Relaxed structures from a DFT study of Zn on Ga's site at the Ga core of the 90° Shockley partial in GaP (F-43m)

They can include metastable forms and reference structures, such as a clean host or a free molecule. Learned potentials proposed many of the starting structures, and made any amorphous part.

The defect in the perfect supercell (Ga287P288Zn, charge +1), relaxed in r2SCAN:
576
Lattice="20.0321 -18.8864 0 20.0321 18.8864 0 0 0 15.4207" pbc="T T T"
P 20.032 -16.527 -0.001
Ga 22.257 -15.741 0
P 15.581 -13.378 0
P 22.256 -13.38 0
Ga 17.806 -12.593 0
Ga 24.482 -12.593 0.001
P 11.129 -10.232 -0.001
P 17.805 -10.23 0
P 24.48 -10.232 0.001
Ga 13.354 -9.446 0
Ga 20.032 -9.445 0.001
Ga 26.706 -9.445 -0.001
P 13.355 -7.082 0
P 20.031 -7.083 0
P 26.703 -7.084 0.005
Ga 8.903 -6.298 0
Ga 15.58 -6.296 0
Ga 22.257 -6.298 0.001
P 8.904 -3.935 -0.001
P 15.581 -3.933 0
P 22.259 -3.936 0
Ga 24.487 -3.154 -0.001
Ga 4.45 -3.15 0
Ga 11.128 -3.148 0
Ga 17.807 -3.148 0
P 4.452 -0.788 -0.001
P 11.129 -0.785 0
P 17.807 -0.786 0
P 24.486 -0.791 -0.001
P 31.162 -0.788 0.001
Ga 6.676 -0.001 0
Ga 13.354 0.001 0
Ga 20.034 -0.001 0
Ga 26.713 -0.008 -0.001
P 6.677 2.361 0
P 13.354 2.365 0
P 20.033 2.361 0
P 26.711 2.357 -0.001
P 33.388 2.359 -0.001
Ga 8.902 3.149 0.001
Ga 22.259 3.146 0
Ga 28.936 3.142 -0.001
Ga 35.613 3.144 -0.001
Ga 15.58 3.151 0
P 8.903 5.511 0
P 15.579 5.513 -0.001
P 22.258 5.508 -0.001
P 28.936 5.506 -0.001
Ga 11.127 6.306 0
Ga 17.805 6.299 0.001
Ga 24.483 6.293 0
Ga 31.161 6.291 0
P 17.805 8.659 -0.001
P 24.484 8.655 -0.001
Ga 20.029 9.444 0
Ga 26.709 9.44 0
Ga 13.357 9.47 0.01
P 26.71 11.803 -0.001
Ga 15.557 12.575 0.009
Ga 22.256 12.589 -0.001
P 22.258 14.951 -0.002
Ga 20.031 18.883 0
Ga 18.919 -15.741 1.927
P 18.918 -13.379 1.927
P 25.596 -13.378 1.928
Ga 14.467 -12.594 1.928
Ga 21.144 -12.593 1.928
P 14.467 -10.231 1.927
P 21.143 -10.231 1.928
P 27.823 -10.229 1.927
Ga 16.693 -9.445 1.928
Ga 23.369 -9.446 1.929
P 10.017 -7.083 1.927
P 16.693 -7.082 1.928
P 23.366 -7.084 1.93
P 30.053 -7.08 1.92
Ga 12.241 -6.297 1.928
Ga 18.919 -6.297 1.929
Ga 25.593 -6.301 1.929
Ga 32.294 -6.316 1.912
P 5.565 -3.936 1.926
P 12.242 -3.934 1.927
P 18.92 -3.934 1.927
P 25.599 -3.938 1.927
P 32.274 -3.943 1.92
Ga 21.147 -3.15 1.928
Ga 27.829 -3.159 1.92
Ga 34.497 -3.159 1.92
Ga 7.789 -3.149 1.928
Ga 14.467 -3.148 1.928
P 1.114 -0.788 1.927
P 7.791 -0.787 1.927
P 14.468 -0.785 1.927
P 21.146 -0.788 1.927
P 27.825 -0.793 1.926
P 34.5 -0.791 1.925
Ga 3.338 -0.002 1.927
Ga 10.015 0 1.928
Ga 16.694 0.001 1.928
Ga 23.373 -0.004 1.927
Ga 30.05 -0.006 1.926
Ga 36.724 -0.005 1.925
P 3.339 2.36 1.927
P 10.016 2.362 1.928
P 16.694 2.363 1.927
P 23.372 2.358 1.927
P 30.049 2.359 1.927
P 36.726 2.359 1.926
Ga 5.564 3.147 1.928
Ga 18.919 3.148 1.928
Ga 25.598 3.143 1.927
Ga 32.274 3.142 1.927
Ga 12.24 3.15 1.928
P 12.241 5.512 1.927
P 18.919 5.51 1.927
P 25.597 5.506 1.927
P 32.274 5.507 1.927
Ga 7.789 6.297 1.928
Ga 14.468 6.296 1.931
Ga 21.145 6.295 1.928
Ga 27.822 6.291 1.927
P 14.469 8.653 1.929
P 21.145 8.656 1.926
P 27.823 8.654 1.927
Ga 10.018 9.446 1.923
Ga 16.691 9.445 1.93
Ga 23.37 9.442 1.927
Ga 30.047 9.44 1.927
P 16.702 11.806 1.929
P 23.372 11.803 1.926
Ga 18.921 12.588 1.93
Ga 25.596 12.589 1.927
P 18.92 14.951 1.925
Ga 21.143 15.737 1.927
Ga 28.941 -6.303 3.849
Ga 31.166 -3.159 3.847
P 20.032 -16.527 3.854
Ga 22.257 -15.74 3.855
P 15.58 -13.379 3.855
P 22.257 -13.379 3.855
Ga 17.806 -12.593 3.855
Ga 24.483 -12.592 3.856
P 11.129 -10.232 3.854
P 17.805 -10.23 3.855
P 24.483 -10.231 3.855
Ga 13.354 -9.445 3.855
Ga 20.031 -9.445 3.856
Ga 26.71 -9.445 3.855
P 13.354 -7.082 3.855
P 20.03 -7.083 3.856
P 26.711 -7.083 3.854
Ga 8.903 -6.298 3.855
Ga 15.58 -6.296 3.855
Ga 22.256 -6.298 3.857
P 8.904 -3.935 3.854
P 15.581 -3.933 3.855
P 22.259 -3.936 3.855
P 28.938 -3.939 3.852
P 35.613 -3.937 3.852
Ga 24.486 -3.153 3.855
Ga 4.451 -3.149 3.855
Ga 11.128 -3.149 3.855
Ga 17.807 -3.148 3.856
P 4.452 -0.788 3.854
P 11.129 -0.786 3.855
P 17.807 -0.786 3.855
P 24.485 -0.79 3.854
P 31.163 -0.792 3.853
P 37.839 -0.789 3.853
Ga -0.001 -0.003 3.854
Ga 6.677 -0.001 3.855
Ga 13.354 0.001 3.855
Ga 20.033 -0.001 3.855
Ga 26.712 -0.007 3.854
Ga 33.388 -0.007 3.853
P 6.678 2.361 3.855
P 13.354 2.363 3.855
P 20.033 2.361 3.855
P 26.711 2.357 3.854
P 33.388 2.358 3.854
Ga 8.902 3.148 3.856
Ga 15.581 3.147 3.857
Ga 22.259 3.146 3.855
Ga 28.935 3.143 3.855
Ga 35.613 3.144 3.854
P 8.903 5.51 3.855
P 15.582 5.508 3.857
P 22.258 5.507 3.854
P 28.936 5.506 3.854
Ga 11.129 6.298 3.856
Ga 17.806 6.296 3.857
Ga 24.483 6.293 3.855
Ga 31.161 6.291 3.855
P 11.13 8.659 3.854
P 17.808 8.656 3.855
P 24.484 8.654 3.854
Ga 13.357 9.443 3.856
Ga 20.032 9.443 3.856
Ga 26.709 9.44 3.855
P 13.355 11.804 3.859
P 20.038 11.804 3.855
P 26.711 11.803 3.854
Ga 15.581 12.585 3.854
Ga 22.26 12.589 3.856
P 22.259 14.951 3.854
Ga 17.805 15.734 3.853
Ga 18.919 -15.741 5.782
P 18.919 -13.379 5.782
P 25.597 -13.378 5.783
Ga 14.467 -12.594 5.782
Ga 21.145 -12.592 5.783
P 14.467 -10.231 5.782
P 21.144 -10.231 5.783
P 27.823 -10.229 5.783
Ga 10.015 -9.446 5.783
Ga 16.692 -9.444 5.783
Ga 23.371 -9.445 5.784
P 10.016 -7.083 5.782
P 16.692 -7.082 5.783
P 23.371 -7.083 5.783
P 30.049 -7.082 5.782
Ga 12.241 -6.297 5.783
Ga 18.917 -6.296 5.784
Ga 25.599 -6.3 5.784
Ga 32.278 -6.302 5.783
P 5.566 -3.936 5.782
P 12.242 -3.934 5.782
P 18.919 -3.934 5.783
P 25.599 -3.937 5.782
P 32.274 -3.937 5.781
Ga 27.827 -3.156 5.782
Ga 34.5 -3.155 5.782
Ga 7.79 -3.149 5.783
Ga 14.467 -3.148 5.783
Ga 21.146 -3.149 5.783
P 1.113 -0.788 5.782
P 7.791 -0.787 5.782
P 14.468 -0.785 5.783
P 21.146 -0.788 5.782
P 27.825 -0.792 5.781
P 34.5 -0.79 5.781
Ga 3.338 -0.001 5.782
Ga 10.015 0 5.783
Ga 16.694 -0.001 5.784
Ga 23.372 -0.003 5.783
Ga 30.051 -0.008 5.781
Ga 36.725 -0.004 5.782
P 3.339 2.36 5.782
P 10.016 2.362 5.783
P 16.694 2.361 5.783
P 23.372 2.359 5.782
P 30.049 2.357 5.781
P 36.726 2.359 5.782
Ga 5.564 3.147 5.783
Ga 12.241 3.149 5.784
Ga 18.92 3.147 5.784
Ga 25.597 3.143 5.782
Ga 32.274 3.142 5.782
P 12.242 5.511 5.783
P 18.92 5.508 5.783
P 25.597 5.506 5.782
P 32.274 5.506 5.782
Ga 7.79 6.296 5.784
Ga 14.468 6.296 5.784
Ga 21.146 6.294 5.783
Ga 27.822 6.292 5.782
P 14.469 8.656 5.784
P 21.147 8.655 5.782
P 27.823 8.655 5.782
Ga 10.018 9.443 5.784
Ga 16.694 9.443 5.784
Ga 23.371 9.441 5.783
P 16.697 11.804 5.782
P 23.375 11.803 5.782
Ga 18.921 12.589 5.782
Ga 25.598 12.589 5.783
P 18.92 14.951 5.781
Ga 21.144 15.737 5.782
P 20.032 -16.526 7.71
Ga 22.257 -15.74 7.71
P 15.58 -13.379 7.709
P 22.258 -13.378 7.71
Ga 17.806 -12.593 7.71
Ga 24.483 -12.592 7.711
P 11.129 -10.231 7.71
P 17.805 -10.23 7.71
P 24.484 -10.231 7.711
Ga 13.354 -9.445 7.71
Ga 20.031 -9.444 7.711
Ga 26.71 -9.445 7.713
P 13.354 -7.082 7.71
P 20.03 -7.083 7.71
P 26.711 -7.083 7.711
Ga 8.903 -6.298 7.71
Ga 15.58 -6.296 7.711
Ga 22.256 -6.298 7.71
Ga 28.941 -6.303 7.718
P 8.904 -3.935 7.71
P 15.581 -3.933 7.71
P 22.259 -3.936 7.71
P 28.938 -3.938 7.71
P 35.613 -3.936 7.71
Ga 24.487 -3.152 7.712
Ga 31.166 -3.158 7.715
Ga 4.451 -3.149 7.71
Ga 11.128 -3.148 7.71
Ga 17.807 -3.148 7.711
P 4.452 -0.787 7.709
P 11.129 -0.786 7.71
P 17.807 -0.786 7.711
P 24.485 -0.79 7.709
P 31.162 -0.791 7.709
P 37.839 -0.788 7.709
Ga -0.001 -0.002 7.71
Ga 6.677 0 7.71
Ga 13.354 0.001 7.711
Ga 20.034 -0.001 7.711
Ga 26.712 -0.007 7.711
Ga 33.388 -0.007 7.71
P 6.678 2.361 7.71
P 13.354 2.364 7.711
P 20.033 2.361 7.711
P 26.711 2.357 7.709
P 33.388 2.358 7.709
Ga 8.902 3.149 7.711
Ga 15.581 3.147 7.712
Ga 22.259 3.146 7.711
Ga 28.935 3.143 7.709
Ga 35.613 3.144 7.71
P 8.903 5.51 7.711
P 15.582 5.509 7.711
P 22.259 5.507 7.71
P 28.936 5.507 7.709
Ga 11.129 6.299 7.712
Ga 17.807 6.296 7.711
Ga 24.484 6.293 7.711
Ga 31.161 6.292 7.71
P 11.13 8.659 7.713
P 17.808 8.657 7.71
P 24.485 8.654 7.71
Ga 13.357 9.444 7.713
Ga 20.033 9.443 7.71
Ga 26.709 9.44 7.71
P 13.355 11.805 7.705
P 20.038 11.804 7.708
P 26.711 11.803 7.71
Ga 15.581 12.586 7.712
Ga 22.26 12.59 7.709
P 22.259 14.951 7.709
Ga 17.805 15.735 7.71
Ga 18.919 -15.741 9.638
P 18.919 -13.379 9.637
P 25.596 -13.378 9.638
Ga 14.468 -12.593 9.637
Ga 21.144 -12.592 9.638
P 14.467 -10.23 9.637
P 21.143 -10.231 9.637
P 27.823 -10.228 9.64
Ga 10.015 -9.446 9.638
Ga 16.693 -9.444 9.638
Ga 23.37 -9.445 9.639
P 10.017 -7.083 9.638
P 16.693 -7.082 9.638
P 23.367 -7.084 9.636
P 30.053 -7.078 9.644
Ga 12.241 -6.297 9.638
Ga 18.919 -6.297 9.639
Ga 25.593 -6.301 9.639
P 5.565 -3.935 9.637
P 12.242 -3.934 9.638
P 18.92 -3.934 9.638
P 25.599 -3.938 9.637
P 32.274 -3.941 9.641
Ga 27.83 -3.158 9.645
Ga 34.497 -3.158 9.643
Ga 7.79 -3.149 9.638
Ga 14.468 -3.147 9.639
Ga 21.147 -3.15 9.639
P 1.114 -0.787 9.637
P 7.791 -0.787 9.637
P 14.468 -0.784 9.638
P 21.146 -0.788 9.638
P 27.825 -0.792 9.637
P 34.501 -0.79 9.637
Ga 3.338 -0.001 9.637
Ga 10.015 0 9.638
Ga 16.694 0.001 9.639
Ga 23.373 -0.004 9.639
Ga 30.05 -0.004 9.637
Ga 36.724 -0.004 9.638
P 3.339 2.36 9.637
P 10.016 2.363 9.638
P 16.694 2.363 9.639
P 23.372 2.359 9.638
P 30.049 2.36 9.635
P 36.726 2.359 9.637
Ga 5.564 3.147 9.638
Ga 18.92 3.148 9.639
Ga 25.598 3.143 9.638
Ga 32.274 3.143 9.637
Ga 12.24 3.151 9.639
P 12.241 5.513 9.64
P 18.92 5.51 9.639
P 25.597 5.506 9.637
P 32.274 5.507 9.637
Ga 7.79 6.297 9.64
Ga 14.467 6.297 9.639
Ga 21.145 6.295 9.639
Ga 27.822 6.292 9.638
P 14.469 8.656 9.638
P 21.146 8.656 9.638
P 27.823 8.654 9.637
Ga 10.018 9.448 9.645
Ga 16.691 9.445 9.638
Ga 23.37 9.442 9.638
P 16.702 11.806 9.634
P 23.372 11.803 9.637
Ga 18.922 12.589 9.635
Ga 25.596 12.589 9.638
P 18.921 14.952 9.637
Ga 21.144 15.737 9.637
Ga 32.293 -6.313 9.654
P 20.032 -16.527 11.565
Ga 22.257 -15.741 11.565
P 15.581 -13.378 11.565
P 22.256 -13.379 11.565
Ga 17.806 -12.592 11.565
Ga 24.482 -12.593 11.566
P 11.129 -10.231 11.565
P 17.805 -10.23 11.565
P 24.481 -10.232 11.565
Ga 13.354 -9.446 11.566
Ga 20.032 -9.445 11.566
Ga 26.707 -9.444 11.569
P 13.355 -7.082 11.565
P 20.031 -7.083 11.565
P 26.703 -7.083 11.561
Ga 8.903 -6.297 11.566
Ga 15.58 -6.296 11.566
Ga 22.258 -6.298 11.566
Ga 28.938 -6.316 11.59
P 8.904 -3.935 11.565
P 15.581 -3.933 11.565
P 22.259 -3.936 11.565
P 28.944 -3.943 11.566
P 35.611 -3.939 11.568
Ga 24.488 -3.154 11.567
Ga 31.176 -3.157 11.587
Ga 4.45 -3.149 11.565
Ga 11.128 -3.148 11.566
Ga 17.807 -3.148 11.566
P 4.452 -0.788 11.565
P 11.129 -0.785 11.566
P 17.807 -0.786 11.566
P 24.486 -0.79 11.565
P 31.161 -0.786 11.56
P 37.84 -0.788 11.564
Ga -0.001 -0.003 11.565
Ga 6.677 -0.001 11.565
Ga 13.354 0.002 11.566
Ga 20.034 -0.001 11.566
Ga 26.713 -0.007 11.566
Ga 33.386 -0.006 11.567
P 6.678 2.361 11.566
P 13.355 2.365 11.566
P 20.033 2.361 11.566
P 26.711 2.357 11.565
P 33.388 2.36 11.564
Ga 8.902 3.15 11.566
Ga 22.259 3.146 11.566
Ga 28.936 3.142 11.565
Ga 35.613 3.145 11.565
Ga 15.58 3.151 11.567
P 8.903 5.511 11.567
P 15.58 5.513 11.567
P 22.258 5.508 11.565
P 28.936 5.506 11.565
Ga 11.127 6.307 11.568
Ga 17.805 6.299 11.567
Ga 24.484 6.293 11.566
Ga 31.161 6.291 11.565
P 11.131 8.667 11.572
P 17.805 8.66 11.566
P 24.484 8.655 11.565
Ga 20.029 9.444 11.566
Ga 26.709 9.44 11.566
Ga 13.356 9.471 11.562
P 13.352 11.815 11.572
P 20.032 11.805 11.565
P 26.71 11.803 11.565
Ga 15.558 12.576 11.557
Ga 22.256 12.589 11.566
P 22.258 14.951 11.564
Ga 17.799 15.733 11.565
Ga 18.921 -15.739 13.493
P 18.919 -13.377 13.493
P 25.593 -13.382 13.493
Ga 14.468 -12.594 13.493
Ga 21.145 -12.592 13.493
P 14.467 -10.231 13.493
P 21.143 -10.231 13.493
P 27.817 -10.236 13.494
Ga 16.693 -9.445 13.493
Ga 23.37 -9.445 13.494
Ga 30.034 -9.419 13.495
P 10.017 -7.083 13.492
P 16.693 -7.082 13.493
P 23.369 -7.084 13.493
P 30.058 -7.077 13.492
Ga 12.241 -6.297 13.493
Ga 18.919 -6.297 13.494
Ga 25.598 -6.303 13.494
Zn 32.271 -6.305 13.495
P 5.565 -3.935 13.492
P 12.242 -3.934 13.493
P 18.92 -3.934 13.493
P 25.6 -3.939 13.493
P 32.279 -3.944 13.489
Ga 21.147 -3.15 13.494
Ga 27.832 -3.16 13.493
Ga 34.475 -3.153 13.492
Ga 7.79 -3.149 13.493
Ga 14.468 -3.148 13.494
P 1.113 -0.789 13.492
P 7.791 -0.786 13.493
P 14.468 -0.784 13.493
P 21.146 -0.788 13.493
P 27.826 -0.793 13.492
P 34.507 -0.783 13.491
Ga 3.337 -0.003 13.493
Ga 10.015 0.001 13.493
Ga 16.694 0.001 13.494
Ga 23.373 -0.004 13.493
Ga 30.052 -0.009 13.492
Ga 36.727 -0.001 13.492
P 3.337 2.358 13.493
P 10.016 2.364 13.493
P 16.694 2.363 13.493
P 23.372 2.359 13.493
P 30.049 2.358 13.492
P 36.728 2.363 13.492
Ga 5.562 3.145 13.494
Ga 18.92 3.149 13.494
Ga 25.598 3.143 13.493
Ga 32.275 3.142 13.492
Ga 12.241 3.153 13.494
P 12.241 5.515 13.494
P 18.919 5.51 13.493
P 25.597 5.506 13.492
P 32.274 5.507 13.492
Ga 7.785 6.293 13.494
Ga 14.465 6.308 13.495
Ga 21.144 6.296 13.493
Ga 27.822 6.291 13.493
P 14.461 8.668 13.494
P 21.145 8.657 13.492
P 27.823 8.654 13.492
Ga 16.685 9.45 13.494
Ga 23.369 9.442 13.493
Ga 30.047 9.44 13.493
P 16.686 11.81 13.492
P 23.372 11.803 13.492
Ga 18.909 12.588 13.493
Ga 25.596 12.589 13.493
P 18.918 14.951 13.491
Ga 21.142 15.736 13.492
Ga 28.938 -6.317 15.398
P 28.943 -3.944 15.417
P 35.61 -3.94 15.414
Ga 31.176 -3.161 15.397
P 37.839 -0.789 15.419
Ga 33.387 -0.007 15.417
P 11.131 8.666 15.416
P 13.351 11.812 15.41
P 20.032 11.805 15.419
Ga 17.798 15.732 15.419
